Relaxed structures from a DFT study of CH3CNHC adsorbed on Rh(111)

They can include metastable forms and reference structures, such as a clean host or a free molecule. Learned potentials proposed many of the starting structures, and made any amorphous part.

A slab (C3H4NRh64), relaxed in rev-vdW-DF2 with the first 32 atoms held:
72
Lattice="10.7803 0 0 -5.3901 9.336 0 0 0 25" pbc="T T F"
Rh 0 1.556 6
Rh 2.695 1.556 6
Rh 5.39 1.556 6
Rh 8.085 1.556 6
Rh -1.347 3.89 6
Rh 1.347 3.89 6
Rh 4.043 3.89 6
Rh 6.738 3.89 6
Rh -2.695 6.224 6
Rh 0 6.224 6
Rh 2.695 6.224 6
Rh 5.39 6.224 6
Rh -4.043 8.558 6
Rh -1.348 8.558 6
Rh 1.348 8.558 6
Rh 4.043 8.558 6
Rh 1.347 0.778 8.2
Rh 4.043 0.778 8.2
Rh 6.738 0.778 8.2
Rh 9.433 0.778 8.2
Rh 0 3.112 8.2
Rh 2.695 3.112 8.2
Rh 5.39 3.112 8.2
Rh 8.085 3.112 8.2
Rh -1.347 5.446 8.2
Rh 1.347 5.446 8.2
Rh 4.043 5.446 8.2
Rh 6.738 5.446 8.2
Rh -2.695 7.78 8.2
Rh 0 7.78 8.2
Rh 2.695 7.78 8.2
Rh 5.39 7.78 8.2
Rh -2.703 4.683 10.34
Rh -0.004 4.672 10.348
Rh 2.695 4.685 10.343
Rh -0.004 0.03 10.401
Rh 2.689 0 10.372
Rh 8.079 0.001 10.37
Rh -1.34 2.333 10.366
Rh 1.332 2.33 10.361
Rh 4.033 2.338 10.366
Rh 6.738 2.337 10.365
Rh 5.385 4.681 10.362
Rh -4.046 7.018 10.366
Rh -1.344 6.993 10.382
Rh 1.333 6.992 10.386
Rh 4.037 7.019 10.367
Rh -0.005 9.333 10.368
Rh 2.712 1.539 12.539
Rh 8.052 1.546 12.539
Rh 5.381 1.551 12.529
Rh -1.448 3.865 12.52
Rh 1.433 3.853 12.518
Rh 4.051 3.896 12.533
Rh 6.711 3.895 12.532
Rh 2.729 6.247 12.532
Rh 5.379 6.236 12.531
Rh -2.75 6.251 12.528
Rh -1.341 8.536 12.546
Rh 1.324 8.539 12.542
Rh -4.047 8.578 12.547
Rh 4.03 8.579 12.541
Rh -0.011 6.198 12.726
Rh -0.006 1.575 12.85
C 0 4.456 13.72
C -0.037 2.278 14.659
N -0.023 3.62 14.874
H 9.784 0.797 15.848
H -0.044 4.014 15.823
H 0.765 0.714 15.862
C -0.084 1.414 15.874
H -0.066 1.994 16.813

A slab (C3H4NRh64), relaxed in rev-vdW-DF2 with the first 32 atoms held:
72
Lattice="10.7803 0 0 -5.3901 9.336 0 0 0 25" pbc="T T F"
Rh 0 1.556 6
Rh 2.695 1.556 6
Rh 5.39 1.556 6
Rh 8.085 1.556 6
Rh -1.347 3.89 6
Rh 1.347 3.89 6
Rh 4.043 3.89 6
Rh 6.738 3.89 6
Rh -2.695 6.224 6
Rh 0 6.224 6
Rh 2.695 6.224 6
Rh 5.39 6.224 6
Rh -4.043 8.558 6
Rh -1.348 8.558 6
Rh 1.348 8.558 6
Rh 4.043 8.558 6
Rh 1.347 0.778 8.2
Rh 4.043 0.778 8.2
Rh 6.738 0.778 8.2
Rh 9.433 0.778 8.2
Rh 0 3.112 8.2
Rh 2.695 3.112 8.2
Rh 5.39 3.112 8.2
Rh 8.085 3.112 8.2
Rh -1.347 5.446 8.2
Rh 1.347 5.446 8.2
Rh 4.043 5.446 8.2
Rh 6.738 5.446 8.2
Rh -2.695 7.78 8.2
Rh 0 7.78 8.2
Rh 2.695 7.78 8.2
Rh 5.39 7.78 8.2
Rh -4.044 7.01 10.349
Rh -0.005 0.008 10.36
Rh 8.075 0.009 10.367
Rh -1.35 2.346 10.378
Rh 1.342 2.334 10.366
Rh 4.04 2.332 10.363
Rh 6.733 2.336 10.366
Rh -2.679 4.663 10.369
Rh -0.015 4.667 10.367
Rh 2.687 4.671 10.36
Rh 5.391 4.672 10.364
Rh -1.348 7.004 10.359
Rh 1.338 7.005 10.37
Rh 4.032 7.011 10.361
Rh -2.697 9.328 10.371
Rh -0.01 9.324 10.383
Rh 2.7 1.545 12.536
Rh -0.01 1.567 12.532
Rh 5.381 1.554 12.534
Rh 8.082 1.587 12.536
Rh 1.39 3.856 12.528
Rh 4.045 3.889 12.526
Rh 6.715 3.883 12.538
Rh -2.813 6.202 12.531
Rh 2.715 6.229 12.533
Rh 5.36 6.233 12.532
Rh -4.102 8.591 12.526
Rh 1.367 8.571 12.533
Rh 4.026 8.569 12.528
Rh 0.078 6.154 12.633
Rh -1.349 3.9 12.731
Rh -1.36 8.595 12.668
C -1.433 6.97 13.723
C -0.584 4.991 14.323
N -1.312 6.116 14.8
H 0.727 3.413 15.039
C 0.183 4.293 15.414
H -1.493 6.341 15.784
H 0.908 4.981 15.882
H -0.522 3.944 16.193

A slab (C3H4NRh64), relaxed in rev-vdW-DF2 with the first 32 atoms held:
72
Lattice="10.7803 0 0 -5.3901 9.336 0 0 0 25" pbc="T T F"
Rh 0 1.556 6
Rh 2.695 1.556 6
Rh 5.39 1.556 6
Rh 8.085 1.556 6
Rh -1.347 3.89 6
Rh 1.347 3.89 6
Rh 4.043 3.89 6
Rh 6.738 3.89 6
Rh -2.695 6.224 6
Rh 0 6.224 6
Rh 2.695 6.224 6
Rh 5.39 6.224 6
Rh -4.043 8.558 6
Rh -1.348 8.558 6
Rh 1.348 8.558 6
Rh 4.043 8.558 6
Rh 1.347 0.778 8.2
Rh 4.043 0.778 8.2
Rh 6.738 0.778 8.2
Rh 9.433 0.778 8.2
Rh 0 3.112 8.2
Rh 2.695 3.112 8.2
Rh 5.39 3.112 8.2
Rh 8.085 3.112 8.2
Rh -1.347 5.446 8.2
Rh 1.347 5.446 8.2
Rh 4.043 5.446 8.2
Rh 6.738 5.446 8.2
Rh -2.695 7.78 8.2
Rh 0 7.78 8.2
Rh 2.695 7.78 8.2
Rh 5.39 7.78 8.2
Rh 6.743 2.319 10.334
Rh -1.331 7.005 10.335
Rh 2.687 0.002 10.364
Rh 8.091 0.001 10.372
Rh 10.77 0.01 10.372
Rh 1.33 2.344 10.363
Rh 4.037 2.341 10.364
Rh -1.356 2.361 10.387
Rh -0.027 4.662 10.387
Rh 2.681 4.672 10.371
Rh 5.387 4.676 10.368
Rh 8.08 4.671 10.353
Rh 1.349 6.996 10.372
Rh 4.05 6.998 10.391
Rh 6.729 7 10.369
Rh 0.002 9.335 10.359
Rh -0.024 1.58 12.546
Rh 2.683 1.563 12.531
Rh 5.377 1.556 12.521
Rh 8.06 1.559 12.523
Rh 1.315 3.898 12.546
Rh 3.972 3.878 12.534
Rh 6.664 3.85 12.536
Rh -0.016 6.244 12.524
Rh 2.703 6.223 12.546
Rh -2.697 6.307 12.537
Rh -4.068 8.624 12.534
Rh -1.355 8.569 12.52
Rh 1.343 8.561 12.536
Rh 4.047 8.551 12.546
Rh -1.397 3.918 12.827
Rh 5.388 6.225 12.792
C 6.913 5.345 13.793
C -1.963 4.235 14.661
N 7.665 4.906 14.915
H -1.137 2.666 15.839
H -0.16 4.134 15.797
C -1.196 3.766 15.853
H 7.35 5.084 15.877
H -1.647 4.091 16.807

A slab (C3H4NRh64), relaxed in rev-vdW-DF2 with the first 32 atoms held:
72
Lattice="10.7803 0 0 -5.3901 9.336 0 0 0 25" pbc="T T F"
Rh 0 1.556 6
Rh 2.695 1.556 6
Rh 5.39 1.556 6
Rh 8.085 1.556 6
Rh -1.347 3.89 6
Rh 1.347 3.89 6
Rh 4.043 3.89 6
Rh 6.738 3.89 6
Rh -2.695 6.224 6
Rh 0 6.224 6
Rh 2.695 6.224 6
Rh 5.39 6.224 6
Rh -4.043 8.558 6
Rh -1.348 8.558 6
Rh 1.348 8.558 6
Rh 4.043 8.558 6
Rh 1.347 0.778 8.2
Rh 4.043 0.778 8.2
Rh 6.738 0.778 8.2
Rh 9.433 0.778 8.2
Rh 0 3.112 8.2
Rh 2.695 3.112 8.2
Rh 5.39 3.112 8.2
Rh 8.085 3.112 8.2
Rh -1.347 5.446 8.2
Rh 1.347 5.446 8.2
Rh 4.043 5.446 8.2
Rh 6.738 5.446 8.2
Rh -2.695 7.78 8.2
Rh 0 7.78 8.2
Rh 2.695 7.78 8.2
Rh 5.39 7.78 8.2
Rh 10.775 0 10.361
Rh 1.343 2.33 10.365
Rh 4.032 2.333 10.371
Rh 6.722 2.337 10.359
Rh 9.422 2.332 10.36
Rh -2.701 4.682 10.383
Rh -0.008 4.673 10.363
Rh 2.694 4.673 10.363
Rh 5.389 4.678 10.373
Rh -1.358 7.008 10.369
Rh 1.34 7.004 10.367
Rh 4.049 7.001 10.37
Rh 6.724 7.012 10.363
Rh -2.705 9.329 10.381
Rh -0.018 9.333 10.373
Rh 2.689 9.332 10.361
Rh -0.021 1.572 12.535
Rh 2.671 1.601 12.539
Rh 5.373 1.558 12.526
Rh 8.063 1.561 12.526
Rh -1.345 3.868 12.53
Rh 1.341 3.889 12.525
Rh 4.042 3.909 12.534
Rh 6.727 3.868 12.527
Rh 0.037 6.199 12.536
Rh 2.684 6.223 12.533
Rh 1.328 8.562 12.53
Rh 3.983 8.587 12.521
Rh -2.687 6.12 12.589
Rh -1.285 8.591 12.65
Rh 5.364 6.216 12.674
Rh -4.152 8.594 12.7
C -2.646 7.835 13.751
C 6.045 7.27 14.256
N -3.329 6.983 14.594
H 4.178 7.827 15.183
H -2.991 6.595 15.486
C 5.217 7.602 15.463
H 5.636 8.474 15.997
H 5.203 6.74 16.158

A slab (C3H4NRh64), relaxed in rev-vdW-DF2 with the first 32 atoms held:
72
Lattice="10.7803 0 0 -5.3901 9.336 0 0 0 25" pbc="T T F"
Rh 0 1.556 6
Rh 2.695 1.556 6
Rh 5.39 1.556 6
Rh 8.085 1.556 6
Rh -1.347 3.89 6
Rh 1.347 3.89 6
Rh 4.043 3.89 6
Rh 6.738 3.89 6
Rh -2.695 6.224 6
Rh 0 6.224 6
Rh 2.695 6.224 6
Rh 5.39 6.224 6
Rh -4.043 8.558 6
Rh -1.348 8.558 6
Rh 1.348 8.558 6
Rh 4.043 8.558 6
Rh 1.347 0.778 8.2
Rh 4.043 0.778 8.2
Rh 6.738 0.778 8.2
Rh 9.433 0.778 8.2
Rh 0 3.112 8.2
Rh 2.695 3.112 8.2
Rh 5.39 3.112 8.2
Rh 8.085 3.112 8.2
Rh -1.347 5.446 8.2
Rh 1.347 5.446 8.2
Rh 4.043 5.446 8.2
Rh 6.738 5.446 8.2
Rh -2.695 7.78 8.2
Rh 0 7.78 8.2
Rh 2.695 7.78 8.2
Rh 5.39 7.78 8.2
Rh 2.689 0.004 10.347
Rh 4.054 2.331 10.346
Rh -4.035 6.994 10.346
Rh -0.002 0.015 10.363
Rh 8.078 0.003 10.372
Rh -1.33 2.324 10.4
Rh 1.333 2.328 10.364
Rh 6.746 2.33 10.368
Rh -2.687 4.663 10.368
Rh -0.006 4.673 10.372
Rh 2.689 4.666 10.365
Rh 5.392 4.667 10.36
Rh -1.356 7.02 10.38
Rh 1.337 7.008 10.366
Rh 4.041 7.008 10.365
Rh -0.02 9.334 10.38
Rh 5.42 1.584 12.526
Rh 8.087 1.551 12.547
Rh 2.7 1.657 12.522
Rh -1.343 3.891 12.547
Rh 1.334 3.926 12.534
Rh 4.042 3.908 12.531
Rh 6.734 3.893 12.534
Rh -2.705 6.184 12.526
Rh 2.68 6.233 12.532
Rh 5.374 6.216 12.531
Rh -0.024 6.253 12.548
Rh -4.128 8.504 12.521
Rh 1.31 8.564 12.548
Rh 4.004 8.552 12.534
Rh -1.378 8.576 12.726
Rh 0.005 1.553 12.851
C 2.505 0.11 13.725
C 0.615 1.2 14.658
N 1.777 0.527 14.876
H 2.111 0.325 15.827
H 9.62 1.237 15.836
C -0.134 1.633 15.875
H -0.224 2.731 15.876
H 0.348 1.308 16.813
